Relaxed structures: amorphous Al0.5Y0.5O0.91N0.39 on 4H-SiC

The learned potential PET-MAD made the insulator by melting and quenching. DFT then relaxed each cell, the stacks only partly.

A periodic stack with two interfaces, and hydrogen caps where the channel is cut (Al24C120H24N22O51Si120Y24), relaxed in r2SCAN:
385
Lattice="9.2284 5.328 0 -9.2284 5.328 0 0 0 46.8504" pbc="T T T"
Si 3.053 5.344 0.039
Si 4.585 2.667 0.095
Si -1.613 7.941 0.06
Si -3.088 5.326 0.207
C -0.016 1.749 0.532
C 1.512 9.763 0.538
C 3.05 1.761 0.624
C 1.521 4.431 0.607
C -0.015 7.093 0.583
C 3.065 7.12 0.603
C 6.151 7.083 0.597
C -1.559 9.745 0.574
C -4.636 4.414 0.663
C -1.527 4.429 0.666
C 4.584 4.445 0.654
C -3.122 7.101 0.727
Si -0.004 1.765 2.468
Si 3.067 1.773 2.511
Si -4.625 4.429 2.53
Si -1.527 4.431 2.533
Si 1.533 4.435 2.501
Si 4.61 4.444 2.528
Si 7.693 4.442 2.486
Si 0.002 7.099 2.498
Si 3.076 7.112 2.503
Si 6.154 7.101 2.493
Si 1.528 9.769 2.471
Si -3.085 7.107 2.572
C -1.538 0.888 3.142
C 1.538 0.888 3.142
C -6.152 3.552 3.142
C -3.076 3.552 3.142
C 0 3.552 3.142
C 3.076 3.552 3.142
C 6.152 3.552 3.142
C -4.614 6.216 3.142
C -1.538 6.216 3.142
C 1.538 6.216 3.142
C 4.614 6.216 3.142
C 0 8.88 3.142
Si -1.538 0.888 5.036
Si 1.538 0.888 5.036
Si -6.152 3.552 5.036
Si -3.076 3.552 5.036
Si 0 3.552 5.036
Si 3.076 3.552 5.036
Si 6.152 3.552 5.036
Si -4.614 6.216 5.036
Si -1.538 6.216 5.036
Si 1.538 6.216 5.036
Si 4.614 6.216 5.036
Si 0 8.88 5.036
C -3.076 1.776 5.666
C 0 1.776 5.666
C 3.076 1.776 5.666
C -7.69 4.44 5.666
C -4.614 4.44 5.666
C -1.538 4.44 5.666
C 1.538 4.44 5.666
C 4.614 4.44 5.666
C 7.69 4.44 5.666
C -3.076 7.104 5.666
C 0 7.104 5.666
C 3.076 7.104 5.666
Si -3.076 1.776 7.554
Si 0 1.776 7.554
Si 3.076 1.776 7.554
Si -7.69 4.44 7.554
Si -4.614 4.44 7.554
Si -1.538 4.44 7.554
Si 1.538 4.44 7.554
Si 4.614 4.44 7.554
Si 7.69 4.44 7.554
Si -3.076 7.104 7.554
Si 0 7.104 7.554
Si 3.076 7.104 7.554
C 0 0 8.178
C -4.614 2.664 8.178
C -1.538 2.664 8.178
C 1.538 2.664 8.178
C 4.614 2.664 8.178
C -6.152 5.328 8.178
C -3.076 5.328 8.178
C 0 5.328 8.178
C 3.076 5.328 8.178
C 6.152 5.328 8.178
C -1.538 7.992 8.178
C 1.538 7.992 8.178
Si 0 0 10.071
Si -4.614 2.664 10.071
Si -1.538 2.664 10.071
Si 1.538 2.664 10.071
Si 4.614 2.664 10.071
Si -6.152 5.328 10.071
Si -3.076 5.328 10.071
Si 0 5.328 10.071
Si 3.076 5.328 10.071
Si 6.152 5.328 10.071
Si -1.538 7.992 10.071
Si 1.538 7.992 10.071
C -3.076 1.776 10.702
C 0 1.776 10.702
C 3.076 1.776 10.702
C -7.69 4.44 10.702
C -4.614 4.44 10.702
C -1.538 4.44 10.702
C 1.538 4.44 10.702
C 4.614 4.44 10.702
C 7.69 4.44 10.702
C -3.076 7.104 10.702
C 0 7.104 10.702
C 3.076 7.104 10.702
H -3.076 1.776 11.772
H 0 1.776 11.772
H 3.076 1.776 11.772
H -7.69 4.44 11.772
H -4.614 4.44 11.772
H -1.538 4.44 11.772
H 1.538 4.44 11.772
H 4.614 4.44 11.772
H 7.69 4.44 11.772
H -3.076 7.104 11.772
H 0 7.104 11.772
H 3.076 7.104 11.772
H -3.076 1.776 15.632
H 0 1.776 15.632
H 3.076 1.776 15.632
H -7.69 4.44 15.632
H -4.614 4.44 15.632
H -1.538 4.44 15.632
H 1.538 4.44 15.632
H 4.614 4.44 15.632
H 7.69 4.44 15.632
H -3.076 7.104 15.632
H 0 7.104 15.632
H 3.076 7.104 15.632
C -3.076 1.776 16.702
C 0 1.776 16.702
C 3.076 1.776 16.702
C -7.69 4.44 16.702
C -4.614 4.44 16.702
C -1.538 4.44 16.702
C 1.538 4.44 16.702
C 4.614 4.44 16.702
C 7.69 4.44 16.702
C -3.076 7.104 16.702
C 0 7.104 16.702
C 3.076 7.104 16.702
Si 0 0 17.333
Si -4.614 2.664 17.333
Si -1.538 2.664 17.333
Si 1.538 2.664 17.333
Si 4.614 2.664 17.333
Si -6.152 5.328 17.333
Si -3.076 5.328 17.333
Si 0 5.328 17.333
Si 3.076 5.328 17.333
Si 6.152 5.328 17.333
Si -1.538 7.992 17.333
Si 1.538 7.992 17.333
C 0 0 19.227
C -4.614 2.664 19.227
C -1.538 2.664 19.227
C 1.538 2.664 19.227
C 4.614 2.664 19.227
C -6.152 5.328 19.227
C -3.076 5.328 19.227
C 0 5.328 19.227
C 3.076 5.328 19.227
C 6.152 5.328 19.227
C -1.538 7.992 19.227
C 1.538 7.992 19.227
Si -3.076 1.776 19.85
Si 0 1.776 19.85
Si 3.076 1.776 19.85
Si -7.69 4.44 19.85
Si -4.614 4.44 19.85
Si -1.538 4.44 19.85
Si 1.538 4.44 19.85
Si 4.614 4.44 19.85
Si 7.69 4.44 19.85
Si -3.076 7.104 19.85
Si 0 7.104 19.85
Si 3.076 7.104 19.85
C -3.076 1.776 21.738
C 0 1.776 21.738
C 3.076 1.776 21.738
C -7.69 4.44 21.738
C -4.614 4.44 21.738
C -1.538 4.44 21.738
C 1.538 4.44 21.738
C 4.614 4.44 21.738
C 7.69 4.44 21.738
C -3.076 7.104 21.738
C 0 7.104 21.738
C 3.076 7.104 21.738
Si -1.538 0.888 22.369
Si 1.538 0.888 22.369
Si -6.152 3.552 22.369
Si -3.076 3.552 22.369
Si 0 3.552 22.369
Si 3.076 3.552 22.369
Si 6.152 3.552 22.369
Si -4.614 6.216 22.369
Si -1.538 6.216 22.369
Si 1.538 6.216 22.369
Si 4.614 6.216 22.369
Si 0 8.88 22.369
C -1.538 0.888 24.262
C 1.538 0.888 24.262
C -6.152 3.552 24.262
C -3.076 3.552 24.262
C 0 3.552 24.262
C 3.076 3.552 24.262
C 6.152 3.552 24.262
C -4.614 6.216 24.262
C -1.538 6.216 24.262
C 1.538 6.216 24.262
C 4.614 6.216 24.262
C 0 8.88 24.262
Si 0.009 1.784 24.903
Si 3.066 1.778 24.89
Si -7.686 4.437 24.921
Si -4.609 4.435 24.908
Si -1.539 4.432 24.893
Si 1.541 4.442 24.899
Si 4.61 4.446 24.86
Si -3.07 7.098 24.878
Si 0.014 7.112 24.892
Si 3.07 7.114 24.925
Si 6.156 7.097 24.881
Si -1.53 9.768 24.874
C 4.609 4.457 26.725
C -1.506 9.777 26.747
C 0.024 1.812 26.796
C 3.07 1.794 26.781
C -4.58 4.427 26.827
C -1.537 4.421 26.799
C -7.666 4.454 26.816
C 1.552 4.467 26.795
C -3.057 7.103 26.758
C 0.034 7.121 26.772
C 3.085 7.131 26.848
C 6.172 7.074 26.795
Si 4.615 2.68 27.276
Si 0.001 5.349 27.341
Si 6.165 5.264 27.319
Si -1.497 8.008 27.347
Si 0.031 0.042 27.444
Si -1.524 2.64 27.403
Si -6.121 5.351 27.409
Si 3.092 5.35 27.44
Si 4.65 7.963 27.421
Si 1.555 2.718 27.503
Si -3.053 5.335 27.452
Si 1.542 8.025 27.583
O 4.665 2.804 28.907
O 6.119 5.143 29.029
O -5.931 5.422 29.043
O -0.133 5.441 28.993
N -0.015 0.117 29.139
O -1.591 2.398 29.117
O 3.076 5.343 29.067
O -2.893 5.41 29.095
O 4.839 7.834 29.105
N -1.489 8.049 29.098
N 1.493 2.797 29.242
N 1.469 8.141 29.321
Al 0.062 1.786 29.836
Al -1.533 6.296 29.798
Al 6.168 6.796 29.794
Al -3.11 8.664 29.751
Al -0.056 9.12 29.874
Y -5.942 3.721 30.366
Y 1.508 4.988 30.364
Y 3.325 1.935 30.471
N -3.314 7.507 31.159
O -1.004 5.83 31.438
O 0.203 2.039 31.586
N 6.261 6.367 31.557
O -6.412 5.507 31.716
N -0.443 9.354 31.709
O -4.368 3.589 31.987
Y -3.159 5.472 32.228
O 1.959 6.298 32.199
N 3.627 3.528 32.331
Al 7.412 5.138 32.351
Al -3.291 2.425 32.695
Y 0.078 7.342 32.658
Al -3.827 8.27 32.714
Y -8.082 5.277 33.02
Al -0.508 2.562 33.089
O -1.983 3.531 33.234
Y 3.793 5.589 33.154
O 6.313 4.292 33.548
O -0.942 0.865 33.655
N -3.854 6.818 33.927
O 0.75 3.153 34.118
O 0.971 8.749 34.121
Y 2.995 2.531 34.226
O 5.387 7.069 34.267
O -7.048 5.967 34.93
O -0.479 6.703 34.969
N 2.971 4.659 35.091
Y 6.987 5.716 35.423
Y 0.745 4.832 35.46
Al 0.222 8.256 35.589
Y -3.702 3.48 35.79
Y -2.765 7.144 35.755
O -1.317 9.043 36.295
Al 3.965 4.421 36.544
O 4.582 2.696 36.736
O -2.96 5.296 36.844
O 5.381 5.319 36.913
Y -7.034 5.421 36.923
N -2.29 2.235 36.975
N 1.192 8.764 37.055
O 0.361 3.54 37.34
N 4.098 8.033 37.305
O 1.367 6.036 37.381
O 0.032 0.614 37.483
Al 2.376 7.515 37.655
Al -0.318 9.527 37.816
Al -0.7 2.201 37.923
Al 5.438 6.829 37.86
O 3.096 4.174 38.14
Al 3.941 2.61 38.387
Al 1.36 4.564 38.359
O -6.218 6.523 38.649
Y -2.461 4.665 38.92
O 2.531 7.316 39.474
N -0.509 9.086 39.524
N -1.065 2.646 39.749
N 5.331 6.58 39.699
O -1.693 6.45 39.836
O 4.644 2.975 39.957
Al 4.081 8.056 39.986
N 1.173 4.735 40.149
N -4.254 4.376 40.19
Y 0.424 7.039 40.256
Y 3.554 5.127 40.432
Y -2.443 8.438 40.619
Al -2.268 1.486 40.667
Y -5.716 6.118 40.811
Al 0.116 3.471 40.927
Al 0.125 9.977 41.028
O -7.749 5.691 41.445
O 7.746 5.378 41.499
O 3.779 8.095 41.821
Al -3.88 3.613 41.885
O 0.52 8.435 41.926
O -2.742 2.301 42.151
O 3.527 5.283 42.469
O 0.196 3.348 42.637
O -2.221 7.974 42.612
O -5.516 7.134 42.72
O -3.409 4.73 43.073
Y -7.471 6.116 43.847
Y 7.238 6.252 43.857
Y -3.48 6.813 43.939
Y 3.204 7.158 43.85
Y 3.264 3.719 43.96
Y -0.334 8.429 43.986
Al 0 3.607 44.396
Al -3.142 3.792 44.582
N -0.123 10.55 44.855
N 1.51 2.707 45.024
N -1.582 2.834 45.027
N -4.491 2.699 45.061
O -0.007 5.213 45.14
O 1.5 7.917 45.115
O 6.047 5.231 45.185
O -6.091 5.355 45.187
O 3.059 5.422 45.244
O 4.593 2.705 45.302
O -1.806 7.743 45.295
O -3.058 5.308 45.435
Si -0.044 10.622 46.657
Si -1.554 2.669 46.809
Si 1.534 2.654 46.78
Si -6.14 5.313 46.823
Si -0.013 5.316 46.799
Si 6.11 5.293 46.818
Si 1.527 7.981 46.8
Si 4.624 7.979 46.784

A periodic stack with two interfaces, and hydrogen caps where the channel is cut (Al24C120H24N22O51Si120Y24), relaxed in r2SCAN:
385
Lattice="9.2284 5.328 0 -9.2284 5.328 0 0 0 46.1096" pbc="T T T"
Si -4.643 2.699 0.047
Si 0.001 5.342 0.032
Si -1.544 8.019 0.031
Si 4.616 2.674 0.107
Si -6.159 5.349 0.059
C -3.096 1.798 0.627
C -0.023 1.794 0.602
C -1.541 4.448 0.618
C 1.538 4.449 0.595
C -7.704 4.453 0.595
C -4.612 4.471 0.623
C 4.615 4.465 0.609
C 7.666 4.472 0.582
C -3.071 7.116 0.649
C -0.003 7.127 0.638
C 3.057 7.106 0.585
C 3.06 1.792 0.671
Si -3.078 1.776 2.513
Si -0.005 1.779 2.498
Si 3.069 1.777 2.537
Si -4.609 4.447 2.52
Si -1.539 4.438 2.508
Si 1.539 4.441 2.5
Si 4.616 4.45 2.51
Si 7.683 4.447 2.497
Si -3.072 7.102 2.529
Si 0.002 7.109 2.517
Si 3.069 7.1 2.496
Si 1.533 9.768 2.5
C -1.538 0.888 3.142
C 1.538 0.888 3.142
C -6.152 3.552 3.142
C -3.076 3.552 3.142
C 0 3.552 3.142
C 3.076 3.552 3.142
C 6.152 3.552 3.142
C -4.614 6.216 3.142
C -1.538 6.216 3.142
C 1.538 6.216 3.142
C 4.614 6.216 3.142
C 0 8.88 3.142
Si -1.538 0.888 5.036
Si 1.538 0.888 5.036
Si -6.152 3.552 5.036
Si -3.076 3.552 5.036
Si 0 3.552 5.036
Si 3.076 3.552 5.036
Si 6.152 3.552 5.036
Si -4.614 6.216 5.036
Si -1.538 6.216 5.036
Si 1.538 6.216 5.036
Si 4.614 6.216 5.036
Si 0 8.88 5.036
C -3.076 1.776 5.666
C 0 1.776 5.666
C 3.076 1.776 5.666
C -7.69 4.44 5.666
C -4.614 4.44 5.666
C -1.538 4.44 5.666
C 1.538 4.44 5.666
C 4.614 4.44 5.666
C 7.69 4.44 5.666
C -3.076 7.104 5.666
C 0 7.104 5.666
C 3.076 7.104 5.666
Si -3.076 1.776 7.554
Si 0 1.776 7.554
Si 3.076 1.776 7.554
Si -7.69 4.44 7.554
Si -4.614 4.44 7.554
Si -1.538 4.44 7.554
Si 1.538 4.44 7.554
Si 4.614 4.44 7.554
Si 7.69 4.44 7.554
Si -3.076 7.104 7.554
Si 0 7.104 7.554
Si 3.076 7.104 7.554
C 0 0 8.178
C -4.614 2.664 8.178
C -1.538 2.664 8.178
C 1.538 2.664 8.178
C 4.614 2.664 8.178
C -6.152 5.328 8.178
C -3.076 5.328 8.178
C 0 5.328 8.178
C 3.076 5.328 8.178
C 6.152 5.328 8.178
C -1.538 7.992 8.178
C 1.538 7.992 8.178
Si 0 0 10.071
Si -4.614 2.664 10.071
Si -1.538 2.664 10.071
Si 1.538 2.664 10.071
Si 4.614 2.664 10.071
Si -6.152 5.328 10.071
Si -3.076 5.328 10.071
Si 0 5.328 10.071
Si 3.076 5.328 10.071
Si 6.152 5.328 10.071
Si -1.538 7.992 10.071
Si 1.538 7.992 10.071
C -3.076 1.776 10.702
C 0 1.776 10.702
C 3.076 1.776 10.702
C -7.69 4.44 10.702
C -4.614 4.44 10.702
C -1.538 4.44 10.702
C 1.538 4.44 10.702
C 4.614 4.44 10.702
C 7.69 4.44 10.702
C -3.076 7.104 10.702
C 0 7.104 10.702
C 3.076 7.104 10.702
H -3.076 1.776 11.772
H 0 1.776 11.772
H 3.076 1.776 11.772
H -7.69 4.44 11.772
H -4.614 4.44 11.772
H -1.538 4.44 11.772
H 1.538 4.44 11.772
H 4.614 4.44 11.772
H 7.69 4.44 11.772
H -3.076 7.104 11.772
H 0 7.104 11.772
H 3.076 7.104 11.772
H -3.076 1.776 15.632
H 0 1.776 15.632
H 3.076 1.776 15.632
H -7.69 4.44 15.632
H -4.614 4.44 15.632
H -1.538 4.44 15.632
H 1.538 4.44 15.632
H 4.614 4.44 15.632
H 7.69 4.44 15.632
H -3.076 7.104 15.632
H 0 7.104 15.632
H 3.076 7.104 15.632
C -3.076 1.776 16.702
C 0 1.776 16.702
C 3.076 1.776 16.702
C -7.69 4.44 16.702
C -4.614 4.44 16.702
C -1.538 4.44 16.702
C 1.538 4.44 16.702
C 4.614 4.44 16.702
C 7.69 4.44 16.702
C -3.076 7.104 16.702
C 0 7.104 16.702
C 3.076 7.104 16.702
Si 0 0 17.333
Si -4.614 2.664 17.333
Si -1.538 2.664 17.333
Si 1.538 2.664 17.333
Si 4.614 2.664 17.333
Si -6.152 5.328 17.333
Si -3.076 5.328 17.333
Si 0 5.328 17.333
Si 3.076 5.328 17.333
Si 6.152 5.328 17.333
Si -1.538 7.992 17.333
Si 1.538 7.992 17.333
C 0 0 19.227
C -4.614 2.664 19.227
C -1.538 2.664 19.227
C 1.538 2.664 19.227
C 4.614 2.664 19.227
C -6.152 5.328 19.227
C -3.076 5.328 19.227
C 0 5.328 19.227
C 3.076 5.328 19.227
C 6.152 5.328 19.227
C -1.538 7.992 19.227
C 1.538 7.992 19.227
Si -3.076 1.776 19.85
Si 0 1.776 19.85
Si 3.076 1.776 19.85
Si -7.69 4.44 19.85
Si -4.614 4.44 19.85
Si -1.538 4.44 19.85
Si 1.538 4.44 19.85
Si 4.614 4.44 19.85
Si 7.69 4.44 19.85
Si -3.076 7.104 19.85
Si 0 7.104 19.85
Si 3.076 7.104 19.85
C -3.076 1.776 21.738
C 0 1.776 21.738
C 3.076 1.776 21.738
C -7.69 4.44 21.738
C -4.614 4.44 21.738
C -1.538 4.44 21.738
C 1.538 4.44 21.738
C 4.614 4.44 21.738
C 7.69 4.44 21.738
C -3.076 7.104 21.738
C 0 7.104 21.738
C 3.076 7.104 21.738
Si -1.538 0.888 22.369
Si 1.538 0.888 22.369
Si -6.152 3.552 22.369
Si -3.076 3.552 22.369
Si 0 3.552 22.369
Si 3.076 3.552 22.369
Si 6.152 3.552 22.369
Si -4.614 6.216 22.369
Si -1.538 6.216 22.369
Si 1.538 6.216 22.369
Si 4.614 6.216 22.369
Si 0 8.88 22.369
C -1.538 0.888 24.262
C 1.538 0.888 24.262
C -6.152 3.552 24.262
C -3.076 3.552 24.262
C 0 3.552 24.262
C 3.076 3.552 24.262
C 6.152 3.552 24.262
C -4.614 6.216 24.262
C -1.538 6.216 24.262
C 1.538 6.216 24.262
C 4.614 6.216 24.262
C 0 8.88 24.262
Si 0 1.778 24.904
Si 3.076 1.789 24.906
Si -4.609 4.424 24.873
Si -1.535 4.434 24.862
Si 1.553 4.426 24.902
Si -3.08 7.111 24.905
Si -0.003 7.103 24.863
Si 3.092 7.094 24.907
Si 6.143 7.105 24.916
Si -1.544 9.759 24.905
Si 1.539 9.764 24.856
Si 4.611 4.426 24.951
C -1.526 4.427 26.732
C 0 7.091 26.732
C 1.555 9.74 26.726
C -0.005 1.765 26.796
C 3.076 1.776 26.811
C -4.595 4.405 26.76
C 1.576 4.4 26.787
C -3.077 7.09 26.808
C 3.105 7.078 26.804
C 6.136 7.102 26.818
C -1.545 9.732 26.805
C 4.619 4.398 26.88
Si -6.123 5.323 27.238
Si -3.059 5.31 27.291
Si 0.04 5.305 27.293
Si 1.553 7.941 27.287
Si -1.555 2.661 27.416
Si 6.159 5.323 27.435
Si -1.535 7.951 27.437
Si -0.003 10.623 27.38
Si 1.538 2.631 27.504
Si 3.086 5.322 27.528
Si -4.609 7.915 27.617
Si 4.602 7.965 27.568
O -6.081 5.209 28.926
O 1.487 8.018 28.948
O -3.049 5.152 28.98
N 0.044 5.29 29.009
N -9.074 5.302 29.066
O 6.156 5.417 29.063
O -1.475 7.772 29.088
N -1.502 2.763 29.157
N 1.452 2.646 29.303
N -4.679 2.767 29.336
N 2.98 5.371 29.252
N -4.623 7.723 29.334
Al 1.602 9.7 29.503
Al -1.492 4.512 29.731
Al -0.106 1.655 29.764
Al -4.578 4.521 29.781
Al 1.511 4.451 29.793
Al -0.294 6.812 29.965
Y 4.756 4.34 30.33
Y -2.929 1.713 30.638
Y -6.292 6.747 30.804
Y 2.712 7.293 30.919
N -7.116 4.465 31.192
N -1.365 5.601 31.186
Y -2.979 7.101 31.153
O -4.46 5.439 31.267
O 0.51 7.554 31.28
N -0.734 1.194 31.391
O 6.655 3.893 31.531
O 1.42 4.941 31.583
Y -0.437 9.643 31.755
O 3.609 3.098 32.067
O 4.009 5.78 32.081
Al -0.123 5.541 32.547
N -3.265 2.691 32.634
Al 2.799 4.59 32.673
Al -6.872 4.341 32.956
Y -1.094 2.049 33.285
O 2.678 7.933 33.423
O -0.35 4.037 33.533
Y -3.819 4.712 33.606
O -3.106 6.968 33.554
N -5.959 5.701 33.829
N -0.111 6.696 33.948
N 0.679 9.751 33.907
Y 4.813 6.791 34.102
Y 4.165 2.462 34.261
N 2.495 4.361 34.438
Al 1.04 7.98 34.401
O 0.804 1.885 34.623
Al 0.861 3.61 34.76
Al -1.704 6.814 34.758
Al -7.576 5.721 34.868
O 6.967 6.574 34.921
O -4.29 3.306 35.364
O 5.221 4.4 35.395
O -2.422 5.318 35.484
O 1.474 7.764 36.148
Y 7.162 4.873 36.228
O -1.621 7.901 36.22
Y -2.199 3.158 36.275
O 0.185 3.841 36.397
Y 2.07 5.616 36.436
O -4.756 7.359 36.51
O -7.173 5.446 36.558
Al 4.563 3.765 36.925
Y -5.944 3.546 37.02
O 3.928 6.597 37.1
Y -3.029 6.231 37.429
O -2.39 1.427 37.544
O 2.942 3.876 37.556
Y 2.629 1.67 37.987
Y 0.1 7.703 38.127
Al 0.072 4.022 38.217
N 5.67 4.42 38.225
O -4.389 4.628 38.167
Al 5.303 6.234 38.178
O -1.701 4.152 38.325
N 0.92 5.69 38.438
O 1.87 8.941 38.866
N -1.931 7.23 39.116
N 1.064 2.732 39.295
O -4.843 7.367 39.403
Al -3.332 8.444 39.467
O 4.919 7.219 39.588
Y 2.378 4.607 39.733
Y -3.282 3.837 39.799
Al 1.644 8.961 40.594
O -0.101 8.623 40.78
Al -1.47 7.492 40.88
Al -4.554 6.904 41.125
Al 4.218 6.942 41.171
O -4.22 5.165 41.305
O 3.845 5.272 41.424
N -3.143 8.225 41.365
Y 1.167 2.18 41.5
O 1.214 4.309 41.63
N 2.676 7.806 41.632
O -7.582 5.012 41.793
O -3.643 2.289 42.121
N 3.32 2.195 42.157
O -0.791 6.597 42.258
Y -5.49 4.122 42.815
Y 4.843 4.05 42.887
Y 1.635 5.939 42.903
Y 0.111 9.082 43.09
Al -3.171 1.955 43.778
Al -1.506 6.247 43.798
Al 3.089 1.824 43.888
O -1.713 2.622 44.441
O 3.108 5.258 44.39
O 9.158 5.325 44.432
O -2.932 5.456 44.439
O 6.015 5.55 44.372
O 1.491 8.001 44.402
O 1.619 2.552 44.473
O -4.582 2.771 44.505
O -0.061 5.45 44.495
O -6.093 5.477 44.504
O -1.514 7.928 44.477
O 4.526 2.62 44.578
Si -0.019 0.033 46.049
Si 3.077 5.321 46.028
Si -1.554 2.681 46.07
Si 1.51 2.668 46.101
Si -3.065 5.351 46.084
Si 6.128 5.371 46.067
Si 1.522 8.003 46.062
